Relaxed structures: amorphous Al0.9Zr0.1O0.94N0.4 on 4H-SiC

The learned potential PET-MAD made the insulator by melting and quenching. DFT then relaxed each cell, the stacks only partly.

A periodic stack with two interfaces, and hydrogen caps where the channel is cut (Al46C120H24N24O55Si120Zr5), relaxed in r2SCAN:
394
Lattice="9.2284 5.328 0 -9.2284 5.328 0 0 0 44.8435" pbc="T T T"
Si -0.02 5.293 0.005
Si 1.525 2.63 0.064
Si 3.025 5.28 0.075
Si 6.136 5.294 0.097
C -0.004 1.744 0.649
C -4.624 4.435 0.614
C -1.543 4.393 0.613
C 4.589 4.399 0.603
C -6.151 7.087 0.637
C -3.08 7.075 0.558
C 0 7.08 0.613
C 3.082 7.08 0.596
C 6.124 7.096 0.618
C 1.56 9.729 0.586
C -1.526 9.753 0.633
C 1.517 4.408 0.686
Si -3.082 1.781 2.513
Si -0.002 1.77 2.518
Si -4.617 4.439 2.506
Si -1.537 4.429 2.501
Si 1.532 4.433 2.541
Si 4.607 4.427 2.515
Si -6.149 7.1 2.514
Si -3.077 7.097 2.481
Si 0.001 7.101 2.502
Si 3.078 7.103 2.509
Si -1.528 9.765 2.514
Si 1.541 9.76 2.493
C -1.538 0.888 3.142
C 1.538 0.888 3.142
C -6.152 3.552 3.142
C -3.076 3.552 3.142
C 0 3.552 3.142
C 3.076 3.552 3.142
C 6.152 3.552 3.142
C -4.614 6.216 3.142
C -1.538 6.216 3.142
C 1.538 6.216 3.142
C 4.614 6.216 3.142
C 0 8.88 3.142
Si -1.538 0.888 5.036
Si 1.538 0.888 5.036
Si -6.152 3.552 5.036
Si -3.076 3.552 5.036
Si 0 3.552 5.036
Si 3.076 3.552 5.036
Si 6.152 3.552 5.036
Si -4.614 6.216 5.036
Si -1.538 6.216 5.036
Si 1.538 6.216 5.036
Si 4.614 6.216 5.036
Si 0 8.88 5.036
C -3.076 1.776 5.666
C 0 1.776 5.666
C 3.076 1.776 5.666
C -7.69 4.44 5.666
C -4.614 4.44 5.666
C -1.538 4.44 5.666
C 1.538 4.44 5.666
C 4.614 4.44 5.666
C 7.69 4.44 5.666
C -3.076 7.104 5.666
C 0 7.104 5.666
C 3.076 7.104 5.666
Si -3.076 1.776 7.554
Si 0 1.776 7.554
Si 3.076 1.776 7.554
Si -7.69 4.44 7.554
Si -4.614 4.44 7.554
Si -1.538 4.44 7.554
Si 1.538 4.44 7.554
Si 4.614 4.44 7.554
Si 7.69 4.44 7.554
Si -3.076 7.104 7.554
Si 0 7.104 7.554
Si 3.076 7.104 7.554
C 0 0 8.178
C -4.614 2.664 8.178
C -1.538 2.664 8.178
C 1.538 2.664 8.178
C 4.614 2.664 8.178
C -6.152 5.328 8.178
C -3.076 5.328 8.178
C 0 5.328 8.178
C 3.076 5.328 8.178
C 6.152 5.328 8.178
C -1.538 7.992 8.178
C 1.538 7.992 8.178
Si 0 0 10.071
Si -4.614 2.664 10.071
Si -1.538 2.664 10.071
Si 1.538 2.664 10.071
Si 4.614 2.664 10.071
Si -6.152 5.328 10.071
Si -3.076 5.328 10.071
Si 0 5.328 10.071
Si 3.076 5.328 10.071
Si 6.152 5.328 10.071
Si -1.538 7.992 10.071
Si 1.538 7.992 10.071
C -3.076 1.776 10.702
C 0 1.776 10.702
C 3.076 1.776 10.702
C -7.69 4.44 10.702
C -4.614 4.44 10.702
C -1.538 4.44 10.702
C 1.538 4.44 10.702
C 4.614 4.44 10.702
C 7.69 4.44 10.702
C -3.076 7.104 10.702
C 0 7.104 10.702
C 3.076 7.104 10.702
H -3.076 1.776 11.772
H 0 1.776 11.772
H 3.076 1.776 11.772
H -7.69 4.44 11.772
H -4.614 4.44 11.772
H -1.538 4.44 11.772
H 1.538 4.44 11.772
H 4.614 4.44 11.772
H 7.69 4.44 11.772
H -3.076 7.104 11.772
H 0 7.104 11.772
H 3.076 7.104 11.772
H -3.076 1.776 15.632
H 0 1.776 15.632
H 3.076 1.776 15.632
H -7.69 4.44 15.632
H -4.614 4.44 15.632
H -1.538 4.44 15.632
H 1.538 4.44 15.632
H 4.614 4.44 15.632
H 7.69 4.44 15.632
H -3.076 7.104 15.632
H 0 7.104 15.632
H 3.076 7.104 15.632
C -3.076 1.776 16.702
C 0 1.776 16.702
C 3.076 1.776 16.702
C -7.69 4.44 16.702
C -4.614 4.44 16.702
C -1.538 4.44 16.702
C 1.538 4.44 16.702
C 4.614 4.44 16.702
C 7.69 4.44 16.702
C -3.076 7.104 16.702
C 0 7.104 16.702
C 3.076 7.104 16.702
Si 0 0 17.333
Si -4.614 2.664 17.333
Si -1.538 2.664 17.333
Si 1.538 2.664 17.333
Si 4.614 2.664 17.333
Si -6.152 5.328 17.333
Si -3.076 5.328 17.333
Si 0 5.328 17.333
Si 3.076 5.328 17.333
Si 6.152 5.328 17.333
Si -1.538 7.992 17.333
Si 1.538 7.992 17.333
C 0 0 19.227
C -4.614 2.664 19.227
C -1.538 2.664 19.227
C 1.538 2.664 19.227
C 4.614 2.664 19.227
C -6.152 5.328 19.227
C -3.076 5.328 19.227
C 0 5.328 19.227
C 3.076 5.328 19.227
C 6.152 5.328 19.227
C -1.538 7.992 19.227
C 1.538 7.992 19.227
Si -3.076 1.776 19.85
Si 0 1.776 19.85
Si 3.076 1.776 19.85
Si -7.69 4.44 19.85
Si -4.614 4.44 19.85
Si -1.538 4.44 19.85
Si 1.538 4.44 19.85
Si 4.614 4.44 19.85
Si 7.69 4.44 19.85
Si -3.076 7.104 19.85
Si 0 7.104 19.85
Si 3.076 7.104 19.85
C -3.076 1.776 21.738
C 0 1.776 21.738
C 3.076 1.776 21.738
C -7.69 4.44 21.738
C -4.614 4.44 21.738
C -1.538 4.44 21.738
C 1.538 4.44 21.738
C 4.614 4.44 21.738
C 7.69 4.44 21.738
C -3.076 7.104 21.738
C 0 7.104 21.738
C 3.076 7.104 21.738
Si -1.538 0.888 22.369
Si 1.538 0.888 22.369
Si -6.152 3.552 22.369
Si -3.076 3.552 22.369
Si 0 3.552 22.369
Si 3.076 3.552 22.369
Si 6.152 3.552 22.369
Si -4.614 6.216 22.369
Si -1.538 6.216 22.369
Si 1.538 6.216 22.369
Si 4.614 6.216 22.369
Si 0 8.88 22.369
C -1.538 0.888 24.262
C 1.538 0.888 24.262
C -6.152 3.552 24.262
C -3.076 3.552 24.262
C 0 3.552 24.262
C 3.076 3.552 24.262
C 6.152 3.552 24.262
C -4.614 6.216 24.262
C -1.538 6.216 24.262
C 1.538 6.216 24.262
C 4.614 6.216 24.262
C 0 8.88 24.262
Si -3.077 1.776 24.9
Si -0.007 1.776 24.88
Si 3.072 1.78 24.894
Si -4.611 4.444 24.905
Si -1.529 4.442 24.898
Si 1.537 4.439 24.898
Si 4.617 4.444 24.86
Si -7.684 4.457 24.91
Si -3.076 7.101 24.881
Si 0.004 7.101 24.898
Si 3.073 7.117 24.913
Si -1.539 9.767 24.871
C 4.627 4.474 26.727
C -3.077 1.784 26.801
C -0.025 1.781 26.754
C 3.072 1.811 26.793
C 1.562 4.441 26.791
C 7.683 4.438 26.752
C -7.677 4.512 26.83
C -4.595 4.471 26.809
C -1.5 4.453 26.789
C -3.079 7.122 26.778
C 0.009 7.114 26.779
C 3.067 7.155 26.836
Si 4.606 2.728 27.343
Si 3.103 5.354 27.337
Si -1.524 8 27.347
Si -1.533 2.68 27.404
Si 1.498 2.66 27.42
Si -3.016 5.34 27.399
Si 6.151 5.329 27.388
Si 9.18 5.347 27.379
Si -4.6 2.697 27.461
Si 0.061 5.332 27.487
Si -6.111 5.388 27.455
Si 1.504 8.064 27.454
O 1.268 2.536 29.021
O 4.649 2.766 29.014
O 6.128 5.115 29.033
O 3.24 5.295 28.972
O 8.865 5.405 29.031
O -1.529 7.989 29.035
O 1.353 8.307 29.026
O -1.56 2.699 29.076
O -4.422 2.818 29.087
O -5.839 5.602 29.123
N -2.897 5.395 29.192
N 0.153 5.395 29.199
Al -4.319 6.487 29.709
Al -2.991 3.524 29.844
Al -1.304 6.3 29.853
Al 0.13 1.586 29.972
Al -1.698 9.628 30.003
Al 1.794 5.228 30.091
Al 4.572 4.541 30.181
Al 1.155 8.484 30.743
Al -6.318 5.455 30.95
O 6.039 3.754 31.039
O 2.866 4.022 30.969
O 1.348 0.839 31.132
O 4.536 6.09 31.225
N 1.745 6.695 31.218
O -0.939 1.389 31.352
O -4.712 6.206 31.365
Al 3.468 7.497 31.396
N -6.494 3.795 31.499
N -0.514 9.202 31.518
O -3.099 3.304 31.58
O -1.472 6.678 31.565
Al -2.173 8.271 32.236
Al 0.222 0.131 32.398
Al -2.027 2.032 32.493
Al 2.577 3.588 32.646
Zr 0.442 6.476 32.801
Al 4.792 5.951 32.992
O 3.023 2.031 33.138
Al -4.644 6.639 33.152
O 4.224 7.73 33.236
Al -3.703 3.766 33.334
N 0.999 4.499 33.294
O 6.439 6.014 33.29
N 3.787 4.654 33.743
O 1.231 9.805 33.68
N -3.178 7.845 33.793
O -0.355 0.994 33.947
N -2.013 3.255 33.901
Al 2.724 8.821 33.974
N -4.714 5.051 34.143
O -0.956 6.039 34.297
N 1.753 7.116 34.291
Al -0.556 4.31 34.418
Al 2.282 5.354 34.435
Al 4.845 3.611 34.849
Al 0.208 10.306 35.023
Al -1.296 2.045 35.088
Al -1.721 7.359 35.206
O -1.284 9.206 35.28
Al -4.51 5.888 35.845
O -5.147 7.631 35.818
O 2.813 8.845 35.828
N -0.261 3.329 36.002
O 2.076 5.099 36.123
O 5.336 4.784 36.213
O -2.785 6.209 36.157
O -1.632 1.094 36.499
Al 7.084 4.756 36.589
N -8.339 5.565 36.553
Zr 1.739 7.201 36.576
N -0.361 7.223 36.811
Al 1.069 3.997 37.029
Al -6.892 4.688 37.125
Al 0.096 1.633 37.379
Al 3.448 2.214 37.519
N -5.346 5.68 37.585
Zr -1.585 5.763 37.755
Al 4.56 5.293 37.859
N 1.733 2.616 38.02
O 0.273 5.013 38.24
O 2.997 6.109 38.239
N 1.573 8.675 38.212
O 4.464 3.517 38.306
N -1.855 9.344 38.304
O -2.719 4.146 38.444
Al -0.244 8.371 38.368
N 5.78 6.383 38.854
O -3.042 6.607 38.885
Al -4.24 5.066 39.063
Al -3.275 8.316 39.146
N -0.632 1.777 39.206
Al -2.328 2.636 39.225
O -5.161 3.52 39.425
Al 7.438 5.535 39.404
Zr 1.335 5.935 39.716
Al 1.228 2.602 39.826
Al 2.36 8.838 39.829
N -0.188 7.414 40.034
Al 4.609 7.165 40.092
N 1.295 4.235 40.728
O 2.697 7.308 40.749
O -3.168 2.877 40.84
O 5.241 3.048 40.79
O -4.408 5.475 40.923
O 2.422 1.652 40.952
O 1.437 9.791 40.964
N 7.405 4.87 41.103
O 4.506 5.899 41.395
Al -5.017 7.061 41.614
Al 5.605 4.534 41.745
Zr -0.257 8.674 41.731
Al -3.792 4.091 41.998
Al -7.551 5.801 42.151
Al 3.19 6.892 42.432
Al 1.354 4.264 42.524
Al 7.709 6.066 42.512
O 4.541 2.666 43.126
O -4.786 2.774 43.112
N -9.132 5.347 43.077
O 1.64 7.819 43.13
O -1.597 2.355 43.193
O -3.092 5.078 43.208
O 0.072 5.182 43.242
O 2.796 5.306 43.242
O -6.141 5.489 43.169
O -1.414 8.014 43.195
O 1.522 2.68 43.27
O 6.215 5.269 43.296
Si -1.535 2.609 44.81
Si -4.626 2.683 44.83
Si -9.19 5.308 44.816
Si -6.145 5.335 44.818
Si -3.063 5.272 44.809
Si -4.635 7.949 44.772
Si 1.532 7.945 44.789
Si -1.528 7.971 44.824

A periodic stack with two interfaces, and hydrogen caps where the channel is cut (Al46C120H24N24O55Si120Zr5), relaxed in r2SCAN:
394
Lattice="9.2284 5.328 0 -9.2284 5.328 0 0 0 45.1371" pbc="T T T"
Si -3.102 5.324 0.035
Si 3.015 5.311 0.01
Si 6.144 5.321 0.03
Si 1.519 2.631 0.053
Si -1.555 7.968 0.093
C 1.527 9.76 0.533
C 0 1.757 0.632
C -4.619 4.419 0.642
C -1.559 4.447 0.609
C 1.503 4.416 0.627
C 4.585 4.448 0.596
C 7.681 4.434 0.621
C -6.161 7.078 0.597
C -3.116 7.103 0.627
C -0.01 7.095 0.642
C 3.066 7.081 0.606
C 6.174 7.086 0.62
Si -3.069 1.773 2.507
Si 0.002 1.767 2.512
Si -4.616 4.434 2.512
Si -1.542 4.441 2.507
Si 1.529 4.437 2.519
Si 4.607 4.445 2.512
Si 7.695 4.445 2.514
Si -6.153 7.093 2.503
Si -3.088 7.101 2.523
Si 0.001 7.102 2.516
Si 3.074 7.098 2.502
Si 1.536 9.767 2.467
C -1.538 0.888 3.142
C 1.538 0.888 3.142
C -6.152 3.552 3.142
C -3.076 3.552 3.142
C 0 3.552 3.142
C 3.076 3.552 3.142
C 6.152 3.552 3.142
C -4.614 6.216 3.142
C -1.538 6.216 3.142
C 1.538 6.216 3.142
C 4.614 6.216 3.142
C 0 8.88 3.142
Si -1.538 0.888 5.036
Si 1.538 0.888 5.036
Si -6.152 3.552 5.036
Si -3.076 3.552 5.036
Si 0 3.552 5.036
Si 3.076 3.552 5.036
Si 6.152 3.552 5.036
Si -4.614 6.216 5.036
Si -1.538 6.216 5.036
Si 1.538 6.216 5.036
Si 4.614 6.216 5.036
Si 0 8.88 5.036
C -3.076 1.776 5.666
C 0 1.776 5.666
C 3.076 1.776 5.666
C -7.69 4.44 5.666
C -4.614 4.44 5.666
C -1.538 4.44 5.666
C 1.538 4.44 5.666
C 4.614 4.44 5.666
C 7.69 4.44 5.666
C -3.076 7.104 5.666
C 0 7.104 5.666
C 3.076 7.104 5.666
Si -3.076 1.776 7.554
Si 0 1.776 7.554
Si 3.076 1.776 7.554
Si -7.69 4.44 7.554
Si -4.614 4.44 7.554
Si -1.538 4.44 7.554
Si 1.538 4.44 7.554
Si 4.614 4.44 7.554
Si 7.69 4.44 7.554
Si -3.076 7.104 7.554
Si 0 7.104 7.554
Si 3.076 7.104 7.554
C 0 0 8.178
C -4.614 2.664 8.178
C -1.538 2.664 8.178
C 1.538 2.664 8.178
C 4.614 2.664 8.178
C -6.152 5.328 8.178
C -3.076 5.328 8.178
C 0 5.328 8.178
C 3.076 5.328 8.178
C 6.152 5.328 8.178
C -1.538 7.992 8.178
C 1.538 7.992 8.178
Si 0 0 10.071
Si -4.614 2.664 10.071
Si -1.538 2.664 10.071
Si 1.538 2.664 10.071
Si 4.614 2.664 10.071
Si -6.152 5.328 10.071
Si -3.076 5.328 10.071
Si 0 5.328 10.071
Si 3.076 5.328 10.071
Si 6.152 5.328 10.071
Si -1.538 7.992 10.071
Si 1.538 7.992 10.071
C -3.076 1.776 10.702
C 0 1.776 10.702
C 3.076 1.776 10.702
C -7.69 4.44 10.702
C -4.614 4.44 10.702
C -1.538 4.44 10.702
C 1.538 4.44 10.702
C 4.614 4.44 10.702
C 7.69 4.44 10.702
C -3.076 7.104 10.702
C 0 7.104 10.702
C 3.076 7.104 10.702
H -3.076 1.776 11.772
H 0 1.776 11.772
H 3.076 1.776 11.772
H -7.69 4.44 11.772
H -4.614 4.44 11.772
H -1.538 4.44 11.772
H 1.538 4.44 11.772
H 4.614 4.44 11.772
H 7.69 4.44 11.772
H -3.076 7.104 11.772
H 0 7.104 11.772
H 3.076 7.104 11.772
H -3.076 1.776 15.632
H 0 1.776 15.632
H 3.076 1.776 15.632
H -7.69 4.44 15.632
H -4.614 4.44 15.632
H -1.538 4.44 15.632
H 1.538 4.44 15.632
H 4.614 4.44 15.632
H 7.69 4.44 15.632
H -3.076 7.104 15.632
H 0 7.104 15.632
H 3.076 7.104 15.632
C -3.076 1.776 16.702
C 0 1.776 16.702
C 3.076 1.776 16.702
C -7.69 4.44 16.702
C -4.614 4.44 16.702
C -1.538 4.44 16.702
C 1.538 4.44 16.702
C 4.614 4.44 16.702
C 7.69 4.44 16.702
C -3.076 7.104 16.702
C 0 7.104 16.702
C 3.076 7.104 16.702
Si 0 0 17.333
Si -4.614 2.664 17.333
Si -1.538 2.664 17.333
Si 1.538 2.664 17.333
Si 4.614 2.664 17.333
Si -6.152 5.328 17.333
Si -3.076 5.328 17.333
Si 0 5.328 17.333
Si 3.076 5.328 17.333
Si 6.152 5.328 17.333
Si -1.538 7.992 17.333
Si 1.538 7.992 17.333
C 0 0 19.227
C -4.614 2.664 19.227
C -1.538 2.664 19.227
C 1.538 2.664 19.227
C 4.614 2.664 19.227
C -6.152 5.328 19.227
C -3.076 5.328 19.227
C 0 5.328 19.227
C 3.076 5.328 19.227
C 6.152 5.328 19.227
C -1.538 7.992 19.227
C 1.538 7.992 19.227
Si -3.076 1.776 19.85
Si 0 1.776 19.85
Si 3.076 1.776 19.85
Si -7.69 4.44 19.85
Si -4.614 4.44 19.85
Si -1.538 4.44 19.85
Si 1.538 4.44 19.85
Si 4.614 4.44 19.85
Si 7.69 4.44 19.85
Si -3.076 7.104 19.85
Si 0 7.104 19.85
Si 3.076 7.104 19.85
C -3.076 1.776 21.738
C 0 1.776 21.738
C 3.076 1.776 21.738
C -7.69 4.44 21.738
C -4.614 4.44 21.738
C -1.538 4.44 21.738
C 1.538 4.44 21.738
C 4.614 4.44 21.738
C 7.69 4.44 21.738
C -3.076 7.104 21.738
C 0 7.104 21.738
C 3.076 7.104 21.738
Si -1.538 0.888 22.369
Si 1.538 0.888 22.369
Si -6.152 3.552 22.369
Si -3.076 3.552 22.369
Si 0 3.552 22.369
Si 3.076 3.552 22.369
Si 6.152 3.552 22.369
Si -4.614 6.216 22.369
Si -1.538 6.216 22.369
Si 1.538 6.216 22.369
Si 4.614 6.216 22.369
Si 0 8.88 22.369
C -1.538 0.888 24.262
C 1.538 0.888 24.262
C -6.152 3.552 24.262
C -3.076 3.552 24.262
C 0 3.552 24.262
C 3.076 3.552 24.262
C 6.152 3.552 24.262
C -4.614 6.216 24.262
C -1.538 6.216 24.262
C 1.538 6.216 24.262
C 4.614 6.216 24.262
C 0 8.88 24.262
Si -0.008 1.779 24.879
Si -7.68 4.444 24.901
Si -4.613 4.443 24.909
Si -1.541 4.434 24.892
Si 1.536 4.439 24.87
Si 4.621 4.444 24.887
Si -6.146 7.103 24.893
Si -3.071 7.103 24.913
Si 0.004 7.11 24.908
Si 3.077 7.111 24.898
Si 6.151 7.104 24.9
Si -1.535 9.763 24.897
C 1.529 4.437 26.748
C -3.071 1.779 26.782
C -0.013 1.788 26.771
C 3.095 1.792 26.795
C -1.537 4.434 26.785
C -7.656 4.471 26.803
C -4.599 4.455 26.81
C 4.634 4.458 26.766
C -3.062 7.107 26.828
C 0.019 7.12 26.821
C 3.081 7.129 26.789
C -1.513 9.762 26.787
Si 0.015 0.014 27.349
Si 1.535 2.656 27.332
Si -4.597 2.675 27.445
Si -1.558 2.662 27.439
Si 4.628 2.703 27.399
Si -3.056 5.316 27.432
Si -0.009 5.331 27.372
Si 3.074 5.337 27.356
Si 6.185 5.33 27.431
Si 1.561 8.026 27.439
Si -6.103 5.363 27.486
Si -1.517 7.999 27.49
O 0.04 0.125 29.026
O 1.491 2.675 29.01
O 0.019 5.229 29.02
O -1.667 2.576 29.11
O 4.675 2.758 29.062
O -2.949 5.219 29.101
N 2.969 5.274 29.061
O 1.585 8.231 29.107
N -4.604 2.713 29.178
N 6.249 5.294 29.157
N -1.489 7.987 29.23
N -6.072 5.459 29.251
Al 1.475 4.389 29.602
Al -7.681 6.172 30.033
Al -1.426 0.95 30.07
Al -6.081 3.661 30.131
Zr 4.455 6.09 30.097
Al -3.012 8.869 30.143
Al -1.728 6.28 30.242
Al 0.054 8.622 30.211
Al -3.097 3.589 30.261
Al -4.975 6.802 30.275
O -3.306 7.154 30.97
O 0.186 1.529 31.076
O 1.409 9.744 31.08
O 2.733 1.828 31.242
O -1.79 4.707 31.201
O -0.005 7.022 31.162
O -2.794 1.795 31.271
O -4.668 3.944 31.391
O 1.489 4.492 31.383
O 5.104 4.561 31.438
N 7.91 4.691 31.389
O 3.024 7.231 31.426
Al 1.489 6.314 31.815
Al 1.266 2.676 31.984
Al 0.284 10.361 32.375
Zr 6.437 5.566 32.547
Al 4.007 8.22 32.786
Al -1.274 4.535 32.857
O 0.005 3.31 33.147
O 1.2 1.048 33.411
O 1.59 6.623 33.545
O -2.749 3.888 33.608
O 0.029 8.997 33.581
N -6.223 3.914 33.948
N 4.837 6.885 33.912
N -1.559 1.015 34.349
O 3.651 2.807 34.297
N -1.015 5.813 34.331
Al 1.522 8.338 34.324
Al 0.024 2.002 34.394
Zr -6.06 5.924 34.372
Al -2.846 2.38 34.542
Al -0.962 7.772 34.561
O -2.478 8.754 34.944
Al 0.858 5.882 34.996
O -3.88 6.156 35.022
Al -2.579 4.965 35.069
Al -4.076 7.91 35.278
Al 4.035 6.393 35.564
O 0.657 3.045 35.723
Al 7.235 5.119 35.745
N 0.526 7.581 35.74
Al 2.611 3.145 35.785
N 2.433 5.186 35.892
N -2.409 3.346 36.105
N -6.658 6.427 36.138
N 5.651 5.796 36.586
O 4.014 7.892 36.767
O -0.653 10.09 36.766
N 4.31 3.003 36.892
Al -3.469 2.312 37.276
Zr -0.644 3.345 37.439
Al 0.343 8.177 37.475
Al -5.559 6.683 37.603
Al 4.944 4.492 37.733
Al 2.065 5.273 37.703
Al -5.892 3.814 37.949
O 1.564 9.487 37.965
O 0.201 1.805 38.342
N -4.579 5.228 38.32
Al -9.085 5.348 38.254
O -1.168 5.045 38.351
O 1.328 6.672 38.445
O 1.264 3.928 38.456
O 3.537 5.258 38.653
N -0.978 7.895 38.68
N -2.651 2.766 38.91
O 5.604 4.088 39.316
Al -2.803 4.724 39.321
O -6.47 6.776 39.259
O 3.519 8.105 39.361
Al -0.382 6.385 39.474
Al 1.5 2.649 39.72
N 8.274 5.311 39.684
Al -1.856 9.121 39.651
Al 2.584 6.754 39.95
Al -1.425 1.643 40.078
Al -5.117 5.799 40.072
Al -4.116 2.558 40.307
Al 4.174 4.597 40.254
O -1.802 5.83 40.546
O 0.144 2.336 40.932
O 2.795 3.613 40.949
N -4.201 4.38 40.916
O 1.095 6.391 40.91
N 4.127 6.258 41.038
O -4.378 7.102 40.977
O -2.693 1.796 41.311
O -2.117 8.74 41.375
Zr -2.773 6.854 41.995
Al 5.326 6.566 42.479
Al -0.017 1.876 42.691
Al 2.965 3.432 42.714
Al -4.546 4.314 42.738
Al 1.343 6.24 42.679
Al -1.547 9.664 42.766
N -0.211 0.123 43.303
N -4.471 2.645 43.444
O 2.789 5.141 43.425
O -5.918 5.21 43.436
O 6.155 5.26 43.448
O 1.542 2.594 43.455
O -1.286 2.74 43.515
O 4.436 2.793 43.466
O -3.208 5.407 43.496
O 0.03 5.421 43.478
O 1.536 7.762 43.47
O -1.668 8.043 43.588
Si -6.133 5.286 45.05
Si 9.209 5.332 45.022
Si -1.518 2.675 45.11
Si 4.578 2.669 45.12
Si -0.036 5.329 45.107
Si 1.531 7.968 45.081
Si 4.63 7.966 45.118
